Relaxed crystal structures

Ba3Fe2TiO9 (P63mc), relaxed in r2SCAN:
{"group": "P6_3mc", "cell": {"a": 5.687, "c": 13.867}, "sites": [["Ba", "2a", 0, 0, 0.25], ["Ba", "2b", "1/3", "2/3", 0.0977], ["Ba", "2b", "1/3", "2/3", 0.4152], ["Fe", "2a", 0, 0, 0.0035], ["Fe", "2b", "1/3", "2/3", 0.6594], ["Ti", "2b", "1/3", "2/3", 0.8524], ["O", "6c", 0.5202, 0.0404, 0.2453], ["O", "6c", 0.1728, 0.3456, 0.5836], ["O", "6c", 0.1671, 0.3342, 0.9183]]}

Ba3Fe2TiO9 (P3m1), relaxed in r2SCAN:
{"group": "P3m1", "cell": {"a": 5.61, "c": 6.884}, "sites": [["Ba", "1a", 0, 0, 0.5], ["Ba", "1b", "1/3", "2/3", 0.8254], ["Ba", "1c", "2/3", "1/3", 0.1631], ["Ti", "1a", 0, 0, 0.0112], ["Fe", "1b", "1/3", "2/3", 0.3382], ["Fe", "1c", "2/3", "1/3", 0.6652], ["O", "3d", 0.1638, 0.8362, 0.154], ["O", "3d", 0.5035, 0.4965, 0.4951], ["O", "3d", 0.8269, 0.1731, 0.8165]]}

Ba3MnFe2O9 (P63mc), relaxed in r2SCAN:
{"group": "P6_3mc", "cell": {"a": 5.648, "c": 13.712}, "sites": [["Ba", "2a", 0, 0, 0.25], ["Ba", "2b", "1/3", "2/3", 0.092], ["Ba", "2b", "1/3", "2/3", 0.4107], ["Fe", "2a", 0, 0, -0.0053], ["Fe", "2b", "1/3", "2/3", 0.6566], ["Mn", "2b", "1/3", "2/3", 0.8456], ["O", "6c", 0.5222, 0.0444, 0.2512], ["O", "6c", 0.1743, 0.3486, 0.586], ["O", "6c", 0.1701, 0.3402, 0.9193]]}

Ba3NiFe2O9 (P63mc), relaxed in r2SCAN:
{"group": "P6_3mc", "cell": {"a": 5.627, "c": 13.703}, "sites": [["Ba", "2a", 0, 0, 0.25], ["Ba", "2b", "1/3", "2/3", 0.0877], ["Ba", "2b", "1/3", "2/3", 0.4092], ["Fe", "2a", 0, 0, -0.0082], ["Fe", "2b", "1/3", "2/3", 0.656], ["Ni", "2b", "1/3", "2/3", 0.8423], ["O", "6c", 0.5226, 0.0452, 0.2518], ["O", "6c", 0.174, 0.348, 0.5867], ["O", "6c", 0.1685, 0.337, 0.9209]]}

Ba3NiFe2O9 (P63/mmc), relaxed in r2SCAN:
{"group": "P6_3/mmc", "cell": {"a": 5.635, "c": 13.661}, "sites": [["Ba", "2b", 0, 0, 0.25], ["Ba", "4f", "1/3", "2/3", 0.089], ["Ni", "2a", 0, 0, 0], ["Fe", "4f", "1/3", "2/3", 0.6543], ["O", "6h", 0.5227, 0.0454, 0.25], ["O", "12k", 0.1746, 0.3492, 0.5848]]}

Ba3Fe2RuO9 (P-3m1), relaxed in r2SCAN:
{"group": "P-3m1", "cell": {"a": 5.639, "c": 13.811}, "sites": [["Ba", "2c", 0, 0, 0.2467], ["Ba", "2d", "1/3", "2/3", 0.4155], ["Ba", "2d", "1/3", "2/3", 0.9186], ["Fe", "1a", 0, 0, 0], ["Fe", "2d", "1/3", "2/3", 0.1632], ["Ru", "2d", "1/3", "2/3", 0.6678], ["Fe", "1b", 0, 0, 0.5], ["O", "6i", 0.162, 0.838, 0.0804], ["O", "6i", 0.5017, 0.4983, 0.2496], ["O", "6i", 0.8303, 0.1697, 0.4149]]}

Ba3CoFe2O9 (R-3m), relaxed in r2SCAN:
{"group": "R-3m", "cell": {"a": 5.648, "c": 20.788}, "sites": [["Ba", "3a", 0, 0, 0], ["Ba", "6c", 0, 0, 0.2164], ["Co", "3b", 0, 0, 0.5], ["Fe", "6c", 0, 0, 0.3823], ["O", "9e", 0.5, 0, 0], ["O", "18h", 0.1478, 0.8522, 0.558]]}

Ba3Fe2RhO9 (P63mc), relaxed in r2SCANh:
{"group": "P6_3mc", "cell": {"a": 5.663, "c": 13.971}, "sites": [["Ba", "2a", 0, 0, 0], ["Ba", "2b", "1/3", "2/3", 0.1594], ["Ba", "2b", "1/3", "2/3", 0.8377], ["Fe", "2a", 0, 0, 0.2522], ["Fe", "2b", "1/3", "2/3", 0.5959], ["Rh", "2b", "1/3", "2/3", 0.4068], ["O", "6c", 0.1666, 0.8334, 0.3259], ["O", "6c", 0.1744, 0.8256, 0.663], ["O", "6c", 0.4808, 0.5192, 0.5024]]}

Ba3Fe2RuO9 (R-3m), relaxed in r2SCAN:
{"group": "R-3m", "cell": {"a": 5.719, "c": 42.73}, "sites": [["Ba", "6c", 0, 0, 0.141], ["Ba", "6c", 0, 0, 0.3061], ["Ba", "6c", 0, 0, 0.4202], ["Fe", "3a", 0, 0, 0], ["Ru", "6c", 0, 0, 0.0604], ["Fe", "6c", 0, 0, 0.2167], ["Fe", "3b", 0, 0, 0.5], ["O", "18h", 0.1474, 0.8526, 0.0269], ["O", "18h", 0.8348, 0.1652, 0.0821], ["O", "18h", 0.4997, 0.5003, 0.1385]]}

Ba3MnFe2O9 (P63mc), relaxed in HSE06:
{"group": "P6_3mc", "cell": {"a": 5.655, "c": 13.706}, "sites": [["Ba", "2a", 0, 0, 0.25], ["Ba", "2b", "1/3", "2/3", 0.0919], ["Ba", "2b", "1/3", "2/3", 0.4111], ["Fe", "2a", 0, 0, -0.0075], ["Fe", "2b", "1/3", "2/3", 0.6575], ["Mn", "2b", "1/3", "2/3", 0.8456], ["O", "6c", 0.5234, 0.0468, 0.2526], ["O", "6c", 0.176, 0.352, 0.5885], ["O", "6c", 0.1704, 0.3408, 0.9205]]}

Ba3MnFe2O9 (R3m), relaxed in r2SCAN:
{"group": "R3m", "cell": {"a": 5.689, "c": 20.968}, "sites": [["Ba", "3a", 0, 0, 0], ["Ba", "3a", 0, 0, 0.2185], ["Ba", "3a", 0, 0, 0.7857], ["Mn", "3a", 0, 0, 0.5023], ["Fe", "3a", 0, 0, 0.3829], ["Fe", "3a", 0, 0, 0.6215], ["O", "9b", 0.1611, 0.8389, 0.3353], ["O", "9b", 0.8531, 0.1469, 0.4422], ["O", "9b", 0.1501, 0.8499, 0.5566]]}

Ba3MnFe2O9 (P-3m1), relaxed in r2SCAN:
{"group": "P-3m1", "cell": {"a": 5.661, "c": 27.777}, "sites": [["Ba", "2d", "1/3", "2/3", 0.9561], ["Ba", "2c", 0, 0, 0.1232], ["Ba", "2d", "1/3", "2/3", 0.796], ["Ba", "2c", 0, 0, 0.2871], ["Ba", "2d", "1/3", "2/3", 0.3787], ["Ba", "2d", "1/3", "2/3", 0.5396], ["Fe", "1a", 0, 0, 0], ["Mn", "2d", "1/3", "2/3", 0.0769], ["Mn", "2d", "1/3", "2/3", 0.1666], ["Fe", "2d", "1/3", "2/3", 0.2572], ["Fe", "2d", "1/3", "2/3", 0.6674], ["Fe", "2c", 0, 0, 0.408], ["Fe", "1b", 0, 0, 0.5], ["O", "6i", 0.17, 0.83, 0.0417], ["O", "6i", 0.4816, 0.5184, 0.1253], ["O", "6i", 0.1873, 0.8127, 0.2127], ["O", "6i", 0.4951, 0.5049, 0.2933], ["O", "6i", 0.8349, 0.1651, 0.3743], ["O", "6i", 0.1471, 0.8529, 0.4584]]}

Ba3MnFe2O9 (P-6m2), relaxed in r2SCAN:
{"group": "P-6m2", "cell": {"a": 5.65, "c": 13.715}, "sites": [["Ba", "1a", 0, 0, 0], ["Ba", "1b", 0, 0, 0.5], ["Ba", "2h", "1/3", "2/3", 0.1582], ["Ba", "2i", "2/3", "1/3", 0.3398], ["Fe", "2g", 0, 0, 0.2429], ["Fe", "2h", "1/3", "2/3", 0.4048], ["Mn", "2i", "2/3", "1/3", 0.0936], ["O", "3j", 0.5215, 0.4785, 0], ["O", "3k", 0.4774, 0.5226, 0.5], ["O", "6n", 0.1744, 0.8256, 0.3353], ["O", "6n", 0.8299, 0.1701, 0.1686]]}
